Relaxed structures: I-42m Ag2ZnSnS4(103) on R3m KBrO3(11-20)

2 cells of Ag2ZnSnS4(103) on 4 of KBrO3(11-20), with [3-1-1] along [1-100]; the film is strained by +2.9% and −4.7% in the plane and +0.6% along its normal. The learned potential PET-MAD placed the film on the substrate, for up to three pairs of terminations. DFT then relaxed up to 6 Å on each side of the interface, with the rest of the substrate held and the rest of the film rigid, and the same atoms of each slab alone.

The interface (28 Ag, 28 Br, 28 K, 84 O, 56 S, 14 Sn and 14 Zn atoms), relaxed in r2SCAN+rVV10:
252
Lattice="-8.0603 6.2914 0 -9.2344 -6.2914 0 0 0 57.6" pbc="T T F"
O -15.152 -1.426 7.122
O -10.828 -1.426 7.122
O -6.504 -1.426 7.122
O -2.18 -1.426 7.122
Br -11.013 -2.824 8.001
Br -6.689 -2.824 8.001
Br -10.426 3.468 8.001
Br -6.102 3.468 8.001
O -9.496 -3.494 8.123
O -5.172 -3.494 8.123
O -8.909 2.798 8.123
O -4.585 2.798 8.123
K -13.045 -0.009 8.303
K -8.721 -0.009 8.303
K -4.397 -0.009 8.303
K -0.074 -0.009 8.303
O -11.328 -2.247 9.532
O -7.005 -2.247 9.532
O -10.741 4.045 9.532
O -6.418 4.045 9.532
O -15.301 1.011 9.837
O -10.978 1.011 9.837
O -6.654 1.011 9.837
O -2.33 1.011 9.837
K -9.055 -3.283 11.104
O -13.541 -0.412 11.147
O -9.217 -0.412 11.147
O -4.893 -0.412 11.147
Br -15.162 -0.02 11.142
Br -10.838 -0.02 11.142
Br -6.514 -0.02 11.142
Br -2.191 -0.02 11.142
K -12.792 3.009 11.104
K -8.468 3.009 11.104
K -4.144 3.009 11.104
O -8.63 5.88 11.147
O -15.331 0.98 12.465
O -11.008 0.98 12.465
O -6.684 0.98 12.465
O -2.36 0.98 12.465
O -11.301 -2.165 12.786
O -6.977 -2.165 12.786
O -10.714 4.126 12.786
O -6.39 4.126 12.786
O -9.505 -3.568 14.101
Br -11.135 -3.187 14.101
Br -6.811 -3.187 14.101
K -13.083 -0.144 14.101
K -8.76 -0.144 14.101
K -4.436 -0.144 14.101
O -13.241 2.724 14.101
O -8.918 2.724 14.101
O -4.594 2.724 14.101
Br -10.548 3.104 14.101
Br -6.224 3.104 14.101
K -8.173 6.147 14.101
O -11.301 -2.165 15.417
O -6.977 -2.165 15.417
O -10.714 4.126 15.417
O -6.39 4.126 15.417
O -15.331 0.98 15.737
O -11.008 0.98 15.737
O -6.684 0.98 15.737
O -2.36 0.98 15.737
K -9.053 -3.29 17.053
O -13.535 -0.422 17.053
O -9.211 -0.422 17.053
O -4.888 -0.422 17.053
Br -15.165 -0.041 17.053
Br -10.841 -0.041 17.053
Br -6.518 -0.041 17.053
Br -2.194 -0.041 17.053
K -12.79 3.002 17.053
K -8.466 3.002 17.053
K -4.143 3.002 17.053
O -8.624 5.87 17.053
O -15.331 0.98 18.369
O -11.008 0.98 18.369
O -6.684 0.98 18.369
O -2.36 0.98 18.369
O -11.301 -2.165 18.689
O -6.977 -2.165 18.689
O -10.714 4.126 18.689
O -6.39 4.126 18.689
O -9.505 -3.568 20.005
Br -11.135 -3.187 20.005
Br -6.811 -3.187 20.005
K -13.083 -0.144 20.005
K -8.76 -0.144 20.005
K -4.436 -0.144 20.005
O -13.241 2.724 20.005
O -8.918 2.724 20.005
O -4.594 2.724 20.005
Br -10.548 3.104 20.005
Br -6.224 3.104 20.005
K -8.173 6.147 20.005
O -11.301 -2.165 21.32
O -6.977 -2.165 21.32
O -10.714 4.126 21.32
O -6.39 4.126 21.32
O -15.331 0.98 21.641
O -11.008 0.98 21.641
O -6.684 0.98 21.641
O -2.36 0.98 21.641
O -9.224 -0.423 22.913
Br -10.843 -0.033 22.943
K -12.873 2.982 22.856
K -4.124 3.023 22.896
O -8.623 5.854 22.922
K -9.062 -3.291 22.975
O -13.563 -0.378 23.028
O -4.867 -0.377 22.983
Br -15.183 0.013 22.995
Br -6.494 0.005 22.983
Br -2.163 0 22.979
K -8.418 2.977 23.02
O -10.963 1.019 24.235
O -15.341 1.087 24.262
O -6.655 1.056 24.261
O -2.238 1.059 24.262
O -11.226 -2.241 24.425
O -7.079 -2.122 24.554
O -6.76 4.249 24.774
O -5.038 -3.331 25.589
O -4.597 3.021 25.559
K -8.814 -0.267 25.675
O -10.284 4.552 25.669
K -13.082 0.249 25.921
K -9.272 -6.174 26.013
Br -11.113 -2.882 25.959
Br -6.542 -2.77 25.989
K -4.223 0.156 25.98
O -9.512 -3.311 26.079
O -8.839 2.394 26.12
Br -6.07 3.544 26.105
Br -10.403 2.976 26.202
O -11.309 -1.541 26.918
O -6.25 -1.366 26.886
O -14.971 -1.41 27.064
O -10.704 2.934 27.844
S -4.037 2.083 28.622
S -8.66 -0.766 28.713
S -1.512 -0.513 28.733
S -6.39 -4.027 28.798
Ag -13.226 -1.771 28.793
Ag -8.954 1.697 28.786
Zn -6.605 -1.788 29.049
Zn -1.956 1.514 29.482
Ag -12.409 2.33 30.052
Ag -7.7 5.484 30.139
S -12.147 -0.374 30.402
S -7.446 2.774 30.393
Sn -5.324 1.661 30.627
Sn -9.922 -1.284 30.666
S -5.198 -0.753 30.68
S -9.778 -3.678 30.885
Ag -2.538 -1.076 30.961
Ag -7.145 -4.161 31.154
S -10.89 2.745 31.897
S -15.463 -0.381 31.98
Zn -13.338 -1.287 32.204
Zn -8.714 1.943 32.181
S -8.71 -0.341 32.538
S -4.119 2.698 32.472
Ag -6.283 -1.093 32.923
Ag -10.96 -4.33 33.008
S -6.476 -3.566 33.536
S -1.878 -0.506 33.479
Sn -12.229 2.022 33.808
Sn -7.612 5.168 33.808
S -12.313 -0.364 34.101
S -7.696 2.781 34.101
Ag -9.927 -0.993 34.632
Ag -5.31 2.153 34.632
S -9.919 -3.471 35.138
S -5.302 -0.325 35.138
Zn -7.706 -4.164 35.454
Zn -3.089 -1.018 35.454
S -15.822 -0.166 35.778
S -11.205 2.979 35.778
Ag -13.451 -0.884 36.272
Ag -8.833 2.261 36.272
S -8.949 -0.21 36.813
S -4.332 2.936 36.813
Sn -11.256 -4.038 37.078
Sn -6.639 -0.892 37.078
S -6.723 -3.278 37.371
S -2.106 -0.132 37.371
Ag -12.398 2.385 37.902
Ag -7.78 5.531 37.902
S -12.389 -0.093 38.408
S -7.772 3.053 38.408
Zn -10.177 -0.786 38.725
Zn -5.56 2.359 38.725
S -10.232 -3.08 39.048
S -5.615 0.066 39.048
Ag -7.861 -3.798 39.542
Ag -3.243 -0.653 39.542
S -16.037 0.022 40.084
S -11.419 3.167 40.084
Sn -13.727 -0.66 40.349
Sn -9.11 2.486 40.349
S -9.193 0.099 40.642
S -4.576 3.245 40.642
Ag -11.425 -3.675 41.173
Ag -6.808 -0.529 41.173
S -6.799 -3.007 41.678
S -2.182 0.139 41.678
Zn -12.647 2.591 41.995
Zn -8.03 5.737 41.995
S -12.702 0.297 42.319
S -8.085 3.443 42.319
Ag -10.331 -0.421 42.813
Ag -5.714 2.725 42.813
S -10.446 -2.892 43.354
S -5.829 0.254 43.354
Sn -8.137 -3.574 43.619
Sn -3.519 -0.428 43.619
S -16.28 0.331 43.912
S -11.663 3.477 43.912
Ag -13.895 -0.297 44.443
Ag -9.278 2.849 44.443
S -9.269 0.371 44.949
S -4.652 3.517 44.949
Zn -11.674 -3.496 45.254
Zn -7.057 -0.35 45.254
S -7.11 -2.644 45.611
S -2.493 0.502 45.611
Ag -12.797 2.896 46.088
Ag -8.179 6.042 46.088
S -12.91 0.412 46.633
S -8.293 3.557 46.633
Sn -10.593 -0.233 46.895
Sn -5.976 2.912 46.895
S -10.493 -2.637 47.076
S -5.876 0.508 47.076
Ag -8.073 -3.088 47.985
Ag -3.456 0.058 47.985
S -16.242 0.654 48.149
S -11.625 3.8 48.149
Zn -14.083 -0.3 48.578
Zn -9.465 2.846 48.578
Ag -12.055 -3.419 48.773
Ag -7.437 -0.273 48.773
S -9.744 0.614 48.959
S -5.127 3.759 48.959
Sn -5.218 -3.47 49.581
Sn -0.601 -0.324 49.581
S -7.11 -2.246 50.183
S -2.493 0.9 50.183
S -13.137 0.678 50.441
S -8.519 3.824 50.441

The strained slab of I-42m Ag2ZnSnS4(103) alone (28 Ag, 56 S, 14 Sn and 14 Zn atoms), relaxed in r2SCAN+rVV10:
112
Lattice="-8.0603 6.2914 0 -9.2344 -6.2914 0 0 0 35.84" pbc="T T F"
S -8.732 -1.108 6.941
S -4.114 2.037 6.941
S -6.202 -3.917 7.247
S -1.584 -0.771 7.246
Ag -12.905 -2.04 7.533
Ag -8.289 1.106 7.534
Zn -6.674 -1.836 7.764
Zn -2.056 1.309 7.763
Ag -12.386 2.401 8.673
Ag -7.769 5.547 8.673
S -12.045 -0.34 8.882
S -7.428 2.806 8.882
Sn -9.884 -1.433 9.066
Sn -5.266 1.713 9.066
S -9.842 -3.843 9.223
S -5.225 -0.697 9.222
Ag -7.165 -4.224 9.526
Ag -2.548 -1.079 9.525
S -15.436 -0.421 10.444
S -10.819 2.725 10.444
Zn -13.286 -1.288 10.666
Zn -8.669 1.858 10.666
S -8.692 -0.45 10.945
S -4.075 2.696 10.945
Ag -10.886 -4.326 11.454
Ag -6.268 -1.179 11.453
S -6.454 -3.655 11.99
S -1.837 -0.51 11.989
Sn -12.194 1.971 12.287
Sn -7.577 5.116 12.287
S -12.278 -0.416 12.58
S -7.661 2.73 12.58
Ag -9.892 -1.044 13.111
Ag -5.275 2.102 13.111
S -9.884 -3.522 13.617
S -5.267 -0.376 13.617
Zn -7.671 -4.215 13.933
Zn -3.054 -1.069 13.933
S -15.787 -0.218 14.257
S -11.17 2.928 14.257
Ag -13.416 -0.936 14.751
Ag -8.798 2.21 14.751
S -8.914 -0.262 15.292
S -4.297 2.884 15.292
Sn -11.221 -4.089 15.557
Sn -6.604 -0.943 15.557
S -6.688 -3.329 15.85
S -2.071 -0.184 15.85
Ag -12.363 2.334 16.381
Ag -7.745 5.479 16.381
S -12.354 -0.144 16.887
S -7.737 3.002 16.887
Zn -10.142 -0.838 17.204
Zn -5.525 2.308 17.204
S -10.197 -3.131 17.527
S -5.58 0.014 17.527
Ag -7.826 -3.85 18.021
Ag -3.208 -0.704 18.021
S -16.002 -0.03 18.563
S -11.384 3.116 18.563
Sn -13.692 -0.711 18.828
Sn -9.075 2.434 18.828
S -9.158 0.048 19.121
S -4.541 3.194 19.121
Ag -11.39 -3.726 19.652
Ag -6.773 -0.58 19.652
S -6.764 -3.058 20.157
S -2.147 0.088 20.157
Zn -12.612 2.54 20.474
Zn -7.995 5.686 20.474
S -12.667 0.246 20.797
S -8.05 3.392 20.797
Ag -10.296 -0.472 21.291
Ag -5.679 2.674 21.291
S -10.412 -2.944 21.833
S -5.794 0.202 21.833
Sn -8.102 -3.625 22.098
Sn -3.484 -0.479 22.098
S -16.245 0.28 22.391
S -11.628 3.426 22.391
Ag -13.86 -0.348 22.922
Ag -9.243 2.797 22.922
S -9.234 0.32 23.428
S -4.617 3.465 23.428
Zn -11.639 -3.547 23.733
Zn -7.022 -0.402 23.733
S -7.075 -2.695 24.09
S -2.458 0.451 24.09
Ag -12.762 2.845 24.567
Ag -8.144 5.991 24.567
S -12.875 0.36 25.112
S -8.257 3.506 25.112
Sn -10.558 -0.285 25.374
Sn -5.941 2.861 25.374
S -10.458 -2.689 25.555
S -5.841 0.457 25.555
Ag -8.038 -3.139 26.464
Ag -3.421 0.006 26.464
S -16.207 0.603 26.628
S -11.59 3.749 26.628
Zn -14.048 -0.351 27.057
Zn -9.43 2.794 27.057
Ag -12.02 -3.47 27.253
Ag -7.402 -0.325 27.253
S -9.709 0.562 27.438
S -5.092 3.708 27.438
Sn -5.183 -3.521 28.06
Sn -0.566 -0.375 28.06
S -7.075 -2.297 28.662
S -2.458 0.848 28.662
S -13.102 0.627 28.919
S -8.484 3.773 28.919

The interface (28 Ag, 28 Br, 28 K, 84 O, 56 S, 14 Sn and 14 Zn atoms), relaxed in r2SCAN+rVV10:
252
Lattice="-8.0603 6.2914 0 -9.2344 -6.2914 0 0 0 57.6" pbc="T T F"
O -15.152 -1.426 6.953
O -10.828 -1.426 6.953
O -6.504 -1.426 6.953
O -2.18 -1.426 6.953
Br -11.013 -2.824 7.832
Br -6.689 -2.824 7.832
Br -10.426 3.468 7.832
Br -6.102 3.468 7.832
O -9.496 -3.494 7.953
O -5.172 -3.494 7.953
O -8.909 2.798 7.953
O -4.585 2.798 7.953
K -13.045 -0.009 8.133
K -8.721 -0.009 8.133
K -4.397 -0.009 8.133
K -0.074 -0.009 8.133
O -11.328 -2.247 9.362
O -7.005 -2.247 9.362
O -10.741 4.045 9.362
O -6.418 4.045 9.362
O -15.301 1.011 9.667
O -10.978 1.011 9.667
O -6.654 1.011 9.667
O -2.33 1.011 9.667
K -9.055 -3.283 10.934
K -12.792 3.009 10.934
K -8.468 3.009 10.934
K -4.144 3.009 10.934
O -13.541 -0.412 10.977
O -9.217 -0.412 10.977
O -4.893 -0.412 10.977
Br -15.162 -0.02 10.973
Br -10.838 -0.02 10.973
Br -6.514 -0.02 10.973
Br -2.191 -0.02 10.973
O -8.63 5.88 10.977
O -15.331 0.98 12.296
O -11.008 0.98 12.296
O -6.684 0.98 12.296
O -2.36 0.98 12.296
O -11.301 -2.165 12.616
O -6.977 -2.165 12.616
O -10.714 4.126 12.616
O -6.39 4.126 12.616
O -9.505 -3.568 13.932
Br -11.135 -3.187 13.932
Br -6.811 -3.187 13.932
K -13.083 -0.144 13.932
K -8.76 -0.144 13.932
K -4.436 -0.144 13.932
O -13.241 2.724 13.932
O -8.918 2.724 13.932
O -4.594 2.724 13.932
Br -10.548 3.104 13.932
Br -6.224 3.104 13.932
K -8.173 6.147 13.932
O -11.301 -2.165 15.247
O -6.977 -2.165 15.247
O -10.714 4.126 15.247
O -6.39 4.126 15.247
O -15.331 0.98 15.568
O -11.008 0.98 15.568
O -6.684 0.98 15.568
O -2.36 0.98 15.568
K -9.053 -3.29 16.883
O -13.535 -0.422 16.883
O -9.211 -0.422 16.883
O -4.888 -0.422 16.883
Br -15.165 -0.041 16.883
Br -10.841 -0.041 16.883
Br -6.518 -0.041 16.883
Br -2.194 -0.041 16.883
K -12.79 3.002 16.883
K -8.466 3.002 16.883
K -4.143 3.002 16.883
O -8.624 5.87 16.883
O -15.331 0.98 18.199
O -11.008 0.98 18.199
O -6.684 0.98 18.199
O -2.36 0.98 18.199
O -11.301 -2.165 18.519
O -6.977 -2.165 18.519
O -10.714 4.126 18.519
O -6.39 4.126 18.519
O -9.505 -3.568 19.835
Br -11.135 -3.187 19.835
Br -6.811 -3.187 19.835
K -13.083 -0.144 19.835
K -8.76 -0.144 19.835
K -4.436 -0.144 19.835
O -13.241 2.724 19.835
O -8.918 2.724 19.835
O -4.594 2.724 19.835
Br -10.548 3.104 19.835
Br -6.224 3.104 19.835
K -8.173 6.147 19.835
O -11.301 -2.165 21.151
O -6.977 -2.165 21.151
O -10.714 4.126 21.151
O -6.39 4.126 21.151
O -15.331 0.98 21.471
O -11.008 0.98 21.471
O -6.684 0.98 21.471
O -2.36 0.98 21.471
O -13.53 -0.449 22.746
O -4.87 -0.449 22.715
K -8.5 3.019 22.747
K -4.245 2.967 22.674
K -8.964 -3.309 22.805
O -9.229 -0.382 22.825
Br -15.134 0.002 22.812
Br -10.857 -0.022 22.797
Br -6.463 0.005 22.807
Br -2.212 0.014 22.818
K -12.848 2.987 22.789
O -0.584 -0.332 22.863
O -11.06 0.992 24.104
O -15.176 1.073 24.087
O -6.501 1.068 24.091
O -2.419 1.085 24.087
O -10.766 3.972 24.204
O -6.55 4.083 24.256
O -7.062 -2.031 24.594
O -10.857 -1.71 25.33
O -4.362 3.262 25.363
O -9.379 -3.842 25.57
K -8.694 0.164 25.554
O -8.877 2.873 25.637
Br -10.484 3.304 25.704
Br -5.967 3.538 25.714
K -8.259 6.012 25.711
O -5.215 -3.367 25.858
K -13.054 0.02 25.882
Br -10.811 -3.194 26.049
K -4.23 0.334 26.032
Br -6.684 -2.672 26.068
O -15.245 -1.388 26.644
O -2.48 -1.678 26.701
O -6.374 -1.171 26.934
O -10.496 -2.804 27.683
S -4.432 2.879 28.588
S -9.033 -0.099 28.654
S -1.753 0.176 28.74
S -6.781 -3.57 28.997
Sn -7.018 -1.214 29.071
Sn -11.467 -3.865 29.282
S -7.876 2.943 30.037
S -12.46 -0.264 30.076
Ag -8.089 5.429 30.089
Ag -12.824 2.219 30.26
Zn -5.701 2.288 30.412
S -5.461 -0.099 30.542
Zn -10.237 -0.656 30.559
Ag -2.914 -0.672 30.828
S -10.12 -2.959 31.016
Ag -7.715 -3.784 31.31
S -15.942 0.035 31.922
S -11.33 3.274 31.862
Sn -13.667 -0.784 32.096
Sn -9.04 2.459 32.073
S -4.572 3.108 32.331
S -9.056 0.086 32.428
Ag -6.56 -0.456 32.772
Ag -11.449 -3.821 32.996
S -2.163 -0.004 33.337
S -6.718 -2.968 33.444
Zn -12.588 2.545 33.733
Zn -8.003 5.676 33.76
S -12.615 0.232 34.05
S -7.998 3.378 34.05
Ag -10.244 -0.486 34.544
Ag -5.627 2.66 34.544
S -10.36 -2.958 35.085
S -5.742 0.188 35.085
Sn -8.05 -3.639 35.35
Sn -3.433 -0.493 35.35
S -16.194 0.266 35.643
S -11.576 3.412 35.643
Ag -13.808 -0.362 36.174
Ag -9.191 2.783 36.174
S -9.182 0.306 36.68
S -4.565 3.451 36.68
Zn -11.587 -3.534 36.996
Zn -6.97 -0.388 36.996
S -7.025 -2.682 37.32
S -2.408 0.464 37.32
Ag -12.714 2.892 37.814
Ag -8.097 6.037 37.814
S -12.83 0.42 38.355
S -8.213 3.566 38.355
Sn -10.52 -0.262 38.62
Sn -5.903 2.884 38.62
S -10.604 -2.648 38.913
S -5.986 0.498 38.913
Ag -8.218 -3.276 39.444
Ag -3.601 -0.13 39.444
S -16.27 0.537 39.95
S -11.653 3.683 39.95
Zn -14.057 -0.156 40.267
Zn -9.44 2.99 40.267
S -14.113 -2.45 40.59
S -9.495 0.696 40.59
Ag -11.741 -3.168 41.084
Ag -7.124 -0.022 41.084
S -7.24 -2.494 41.626
S -2.623 0.652 41.626
Sn -4.93 -3.175 41.891
Sn -0.313 -0.03 41.891
S -13.074 0.73 42.184
S -8.457 3.876 42.184
Ag -10.688 0.102 42.715
Ag -6.071 3.247 42.715
S -10.68 -2.377 43.22
S -6.063 0.769 43.22
Zn -8.467 -3.07 43.537
Zn -3.85 0.076 43.537
S -8.523 -5.364 43.861
S -3.905 -2.218 43.861
Ag -14.212 0.21 44.355
Ag -9.594 3.355 44.355
S -14.327 -2.262 44.896
S -9.71 0.884 44.896
Sn -12.017 -2.944 45.161
Sn -7.4 0.202 45.161
S -7.484 -2.184 45.454
S -2.867 0.962 45.454
Ag -9.702 -5.912 46.034
Ag -5.085 -2.767 46.034
S -13.141 0.998 46.52
S -8.524 4.144 46.52
Zn -10.932 0.296 46.799
Zn -6.315 3.442 46.799
S -10.733 -1.994 46.974
S -6.115 1.152 46.974
Ag -8.217 -2.603 47.93
Ag -3.599 0.542 47.93
S -8.721 -5.186 48.235
S -4.104 -2.041 48.235
Sn -14.502 0.278 48.418
Sn -9.884 3.424 48.418
S -14.213 -2.118 48.61
S -9.595 1.027 48.61
Ag -11.643 -3.191 48.801
Ag -7.026 -0.045 48.801
Zn -5.713 -2.891 49.713
Zn -1.096 0.255 49.713
Ag -11.542 0.832 49.887
Ag -6.925 3.978 49.887
S -7.559 -1.827 50.228
S -2.942 1.319 50.228
S -13.756 1.213 50.539
S -9.139 4.359 50.539

The strained slab of I-42m Ag2ZnSnS4(103) alone (28 Ag, 56 S, 14 Sn and 14 Zn atoms), relaxed in r2SCAN+rVV10:
112
Lattice="-8.0603 6.2914 0 -9.2344 -6.2914 0 0 0 35.84" pbc="T T F"
S -9.001 -0.266 6.947
S -4.381 2.881 6.946
S -6.457 -3.309 7.139
S -1.838 -0.163 7.139
Sn -11.651 -4.287 7.805
Sn -7.036 -1.142 7.805
S -12.487 -0.257 8.412
S -7.869 2.888 8.411
Ag -12.696 2.238 8.559
Ag -8.078 5.382 8.56
Zn -10.29 -0.771 8.801
Zn -5.673 2.375 8.799
S -10.068 -3.123 9.17
S -5.45 0.023 9.166
Ag -7.546 -3.743 9.385
Ag -2.93 -0.6 9.383
S -15.909 0.115 10.266
S -11.292 3.259 10.265
Sn -13.642 -0.751 10.447
Sn -9.024 2.394 10.447
S -9.144 0.003 10.729
S -4.529 3.15 10.728
Ag -11.339 -3.724 11.259
Ag -6.718 -0.577 11.258
S -6.732 -3.081 11.751
S -2.115 0.064 11.75
Zn -12.576 2.516 12.1
Zn -7.959 5.662 12.1
S -12.597 0.208 12.416
S -7.979 3.353 12.416
Ag -10.225 -0.51 12.91
Ag -5.608 2.635 12.91
S -10.341 -2.982 13.452
S -5.724 0.164 13.452
Sn -8.031 -3.663 13.717
Sn -3.414 -0.518 13.717
S -16.175 0.242 14.01
S -11.558 3.387 14.01
Ag -13.789 -0.387 14.541
Ag -9.172 2.759 14.541
S -9.164 0.281 15.046
S -4.547 3.427 15.046
Zn -11.569 -3.558 15.363
Zn -6.951 -0.412 15.363
S -7.007 -2.706 15.687
S -2.389 0.44 15.687
Ag -12.696 2.867 16.181
Ag -8.078 6.013 16.181
S -12.811 0.396 16.722
S -8.194 3.541 16.722
Sn -10.501 -0.286 16.987
Sn -5.884 2.86 16.987
S -10.585 -2.672 17.28
S -5.968 0.474 17.28
Ag -8.199 -3.3 17.811
Ag -3.582 -0.155 17.811
S -16.251 0.513 18.317
S -11.634 3.659 18.317
Zn -14.039 -0.18 18.634
Zn -9.422 2.965 18.634
S -14.094 -2.474 18.957
S -9.477 0.671 18.957
Ag -11.723 -3.192 19.451
Ag -7.105 -0.047 19.451
S -7.221 -2.518 19.992
S -2.604 0.628 19.992
Sn -4.911 -3.2 20.258
Sn -0.294 -0.054 20.258
S -13.055 0.705 20.551
S -8.438 3.851 20.551
Ag -10.67 0.077 21.081
Ag -6.053 3.223 21.081
S -10.661 -2.401 21.587
S -6.044 0.745 21.587
Zn -8.449 -3.094 21.904
Zn -3.832 0.051 21.904
S -8.504 -5.388 22.228
S -3.887 -2.243 22.228
Ag -14.193 0.185 22.721
Ag -9.576 3.331 22.721
S -14.309 -2.286 23.263
S -9.691 0.859 23.263
Sn -11.999 -2.968 23.528
Sn -7.381 0.178 23.528
S -7.465 -2.208 23.821
S -2.848 0.937 23.821
Ag -9.683 -5.937 24.4
Ag -5.066 -2.791 24.4
S -13.123 0.974 24.887
S -8.505 4.12 24.887
Zn -10.913 0.272 25.166
Zn -6.296 3.418 25.166
S -10.714 -2.018 25.341
S -6.097 1.127 25.341
Ag -8.198 -2.628 26.297
Ag -3.581 0.518 26.297
S -8.703 -5.211 26.602
S -4.085 -2.065 26.602
Sn -14.483 0.254 26.785
Sn -9.866 3.4 26.785
S -14.194 -2.143 26.977
S -9.577 1.003 26.977
Ag -11.624 -3.216 27.168
Ag -7.007 -0.07 27.168
Zn -5.695 -2.915 28.08
Zn -1.077 0.231 28.08
Ag -11.524 0.808 28.254
Ag -6.907 3.954 28.254
S -7.541 -1.851 28.595
S -2.924 1.294 28.595
S -13.738 1.188 28.906
S -9.121 4.334 28.906
